Relaxed crystal structures

PtSi15C16 (Cm), relaxed in r2SCAN:
{"group": "Cm", "cell": {"a": 10.11, "b": 12.425, "c": 7.383, "beta": 133.21}, "sites": [["Pt", "2a", 0, 0, 0], ["Si", "2a", 0.0751, 0, 0.6599], ["Si", "2a", 0.4928, 0, 0.9996], ["Si", "2a", 0.5751, 0, 0.6631], ["Si", "4b", 0.0778, 0.25, 0.6681], ["Si", "4b", 0.2417, 0.3738, 0.4955], ["Si", "4b", 0.2466, 0.1265, 0.5056], ["Si", "4b", 0.327, 0.3736, 0.1679], ["Si", "4b", 0.3301, 0.1273, 0.17], ["Si", "4b", 0.4934, 0.2494, 0.9994], ["C", "2a", 0.3011, 0, 0.9998], ["C", "2a", 0.3881, 0, 0.667], ["C", "2a", 0.7978, 0, 0.0002], ["C", "2a", 0.8747, 0, 0.6295], ["C", "4b", 0.0563, 0.1261, 0.5001], ["C", "4b", 0.0571, 0.3747, 0.5012], ["C", "4b", 0.1355, 0.3754, 0.1619], ["C", "4b", 0.1534, 0.1383, 0.1867], ["C", "4b", 0.3063, 0.2503, 0.9996], ["C", "4b", 0.3913, 0.2513, 0.6703]]}

AgSi15C16 (Cm), relaxed in r2SCAN:
{"group": "Cm", "cell": {"a": 10.197, "b": 12.408, "c": 7.409, "beta": 133.48}, "sites": [["Ag", "2a", 0, 0, 0], ["Si", "2a", 0.0857, 0, 0.6613], ["Si", "2a", 0.5015, 0, 0.9993], ["Si", "2a", 0.5814, 0, 0.6639], ["Si", "4b", 0.0014, 0.25, 0.9996], ["Si", "4b", 0.0866, 0.2502, 0.6682], ["Si", "4b", 0.2506, 0.3738, 0.4975], ["Si", "4b", 0.254, 0.1266, 0.5043], ["Si", "4b", 0.3333, 0.3735, 0.1686], ["Si", "4b", 0.3399, 0.1268, 0.1697], ["C", "2a", 0.3124, 0, 0.9998], ["C", "2a", 0.3936, 0, 0.6641], ["C", "2a", 0.7901, 0, 0.0012], ["C", "2a", 0.8843, 0, 0.6216], ["C", "4b", 0.065, 0.1264, 0.4993], ["C", "4b", 0.0669, 0.3752, 0.5029], ["C", "4b", 0.1435, 0.3744, 0.164], ["C", "4b", 0.1685, 0.1411, 0.1902], ["C", "4b", 0.3153, 0.2509, 0.9996], ["C", "4b", 0.4006, 0.2513, 0.6708]]}

WSi15C16 (Cm), relaxed in r2SCAN:
{"group": "Cm", "cell": {"a": 10.138, "b": 12.414, "c": 7.389, "beta": 133.31}, "sites": [["W", "2a", 0, 0, 0], ["Si", "2a", 0.0938, 0, 0.6665], ["Si", "2a", 0.51, 0, 0.9989], ["Si", "2a", 0.5866, 0, 0.6587], ["Si", "4b", 0.0099, 0.2515, 0.0005], ["Si", "4b", 0.0931, 0.2501, 0.6677], ["Si", "4b", 0.2564, 0.374, 0.4938], ["Si", "4b", 0.2625, 0.1273, 0.5057], ["Si", "4b", 0.3435, 0.1251, 0.1656], ["Si", "4b", 0.3426, 0.3723, 0.1705], ["C", "2a", 0.2051, 0, 0.9999], ["C", "2a", 0.2819, 0, 0.6651], ["C", "2a", 0.7018, 0, 0.9996], ["C", "2a", 0.7608, 0, 0.6372], ["C", "4b", 0.0302, 0.3753, 0.1624], ["C", "4b", 0.0336, 0.1355, 0.1824], ["C", "4b", 0.1962, 0.2493, 0.9993], ["C", "4b", 0.2822, 0.2516, 0.6704], ["C", "4b", 0.4461, 0.1262, 0.4987], ["C", "4b", 0.4476, 0.3749, 0.502]]}

PdSi15C16 (Cm), relaxed in r2SCAN:
{"group": "Cm", "cell": {"a": 10.099, "b": 12.421, "c": 7.379, "beta": 133.18}, "sites": [["Pd", "2a", 0, 0, 0], ["Si", "2a", 0.0743, 0, 0.6606], ["Si", "2a", 0.4923, 0, 0.9993], ["Si", "2a", 0.5755, 0, 0.6632], ["Si", "4b", 0.0772, 0.25, 0.6679], ["Si", "4b", 0.2411, 0.3738, 0.4955], ["Si", "4b", 0.2459, 0.1264, 0.5053], ["Si", "4b", 0.3273, 0.3736, 0.1678], ["Si", "4b", 0.3287, 0.1271, 0.1695], ["Si", "4b", 0.4928, 0.2494, 0.9993], ["C", "2a", 0.3005, 0, 0.9997], ["C", "2a", 0.3878, 0, 0.6669], ["C", "2a", 0.797, 0, 0.0002], ["C", "2a", 0.8732, 0, 0.6273], ["C", "4b", 0.0559, 0.126, 0.5003], ["C", "4b", 0.0563, 0.3747, 0.5007], ["C", "4b", 0.1352, 0.3755, 0.1617], ["C", "4b", 0.1534, 0.1391, 0.1876], ["C", "4b", 0.3056, 0.2502, 0.9993], ["C", "4b", 0.3907, 0.2514, 0.6702]]}

AuSi15C16 (Cm), relaxed in r2SCAN:
{"group": "Cm", "cell": {"a": 10.208, "b": 12.406, "c": 7.41, "beta": 133.51}, "sites": [["Au", "2a", 0, 0, 0], ["Si", "2a", 0.0808, 0, 0.663], ["Si", "2a", 0.4958, 0, 0.9991], ["Si", "2a", 0.5731, 0, 0.6609], ["Si", "4b", 0.0796, 0.2498, 0.6679], ["Si", "4b", 0.2449, 0.3738, 0.4973], ["Si", "4b", 0.2483, 0.1267, 0.5039], ["Si", "4b", 0.3272, 0.3733, 0.1692], ["Si", "4b", 0.334, 0.1268, 0.1685], ["Si", "4b", 0.4962, 0.2499, 0.9994], ["C", "2a", 0.2087, 0, 0.0008], ["C", "2a", 0.2684, 0, 0.6636], ["C", "2a", 0.6848, 0, 0.9994], ["C", "2a", 0.7374, 0, 0.6249], ["C", "4b", 0.019, 0.1399, 0.1881], ["C", "4b", 0.0189, 0.3744, 0.1642], ["C", "4b", 0.1823, 0.249, 0.9994], ["C", "4b", 0.2682, 0.2512, 0.6704], ["C", "4b", 0.4321, 0.1264, 0.4987], ["C", "4b", 0.434, 0.3753, 0.5028]]}

RhSi15C16 (Cm), relaxed in r2SCAN:
{"group": "Cm", "cell": {"a": 10.113, "b": 12.344, "c": 7.383, "beta": 133.16}, "sites": [["Rh", "2a", 0, 0, 0], ["Si", "2a", 0.0762, 0, 0.6661], ["Si", "2a", 0.495, 0, 0.0053], ["Si", "2a", 0.5788, 0, 0.6713], ["Si", "4b", 0.0793, 0.25, 0.6737], ["Si", "4b", 0.2427, 0.374, 0.5005], ["Si", "4b", 0.248, 0.1256, 0.5118], ["Si", "4b", 0.3296, 0.3744, 0.1737], ["Si", "4b", 0.3321, 0.1263, 0.1759], ["Si", "4b", 0.4941, 0.2504, 0.0043], ["C", "2a", 0.3036, 0, 0.0045], ["C", "2a", 0.3913, 0, 0.6746], ["C", "2a", 0.8017, 0, 0.0055], ["C", "2a", 0.8773, 0, 0.6369], ["C", "4b", 0.0581, 0.126, 0.5059], ["C", "4b", 0.0584, 0.3747, 0.5063], ["C", "4b", 0.1383, 0.3741, 0.1686], ["C", "4b", 0.1528, 0.1322, 0.19], ["C", "4b", 0.3075, 0.2503, 0.0052], ["C", "4b", 0.3924, 0.2513, 0.6751]]}

RuSi15C16 (Cm), relaxed in r2SCAN:
{"group": "Cm", "cell": {"a": 10.136, "b": 12.375, "c": 7.376, "beta": 133.4}, "sites": [["Ru", "2a", 0, 0, 0], ["Si", "2a", 0.0899, 0, 0.6666], ["Si", "2a", 0.5065, 0, 0.9999], ["Si", "2a", 0.5855, 0, 0.6621], ["Si", "4b", 0.0067, 0.251, 0.9995], ["Si", "4b", 0.09, 0.25, 0.6675], ["Si", "4b", 0.2553, 0.3738, 0.4969], ["Si", "4b", 0.2589, 0.126, 0.5041], ["Si", "4b", 0.339, 0.3734, 0.169], ["Si", "4b", 0.3397, 0.1251, 0.1664], ["C", "2a", 0.2011, 0, 0.0002], ["C", "2a", 0.2785, 0, 0.6663], ["C", "2a", 0.6967, 0, 0], ["C", "2a", 0.7636, 0, 0.6463], ["C", "4b", 0.0274, 0.3751, 0.1648], ["C", "4b", 0.0292, 0.1323, 0.1774], ["C", "4b", 0.1933, 0.2496, 0.9995], ["C", "4b", 0.2782, 0.2507, 0.6687], ["C", "4b", 0.4436, 0.1258, 0.4997], ["C", "4b", 0.4444, 0.3748, 0.5014]]}

OsSi15C16 (Cm), relaxed in r2SCAN:
{"group": "Cm", "cell": {"a": 10.144, "b": 12.387, "c": 7.382, "beta": 133.4}, "sites": [["Os", "2a", 0, 0, 0], ["Si", "2a", 0.0756, 0, 0.6608], ["Si", "2a", 0.4923, 0, 0.9994], ["Si", "2a", 0.5755, 0, 0.6666], ["Si", "4b", 0.0769, 0.25, 0.6675], ["Si", "4b", 0.2403, 0.3738, 0.4957], ["Si", "4b", 0.2448, 0.1265, 0.5048], ["Si", "4b", 0.3254, 0.375, 0.1659], ["Si", "4b", 0.33, 0.127, 0.1694], ["Si", "4b", 0.4922, 0.2487, 0.9995], ["C", "2a", 0.3021, 0, 0.9997], ["C", "2a", 0.3865, 0, 0.6657], ["C", "2a", 0.7983, 0, 0.9999], ["C", "2a", 0.8818, 0, 0.6454], ["C", "4b", 0.0552, 0.126, 0.4992], ["C", "4b", 0.0565, 0.3749, 0.5016], ["C", "4b", 0.1362, 0.3752, 0.1641], ["C", "4b", 0.1481, 0.1326, 0.1778], ["C", "4b", 0.3055, 0.2505, 0.9993], ["C", "4b", 0.3901, 0.251, 0.669]]}
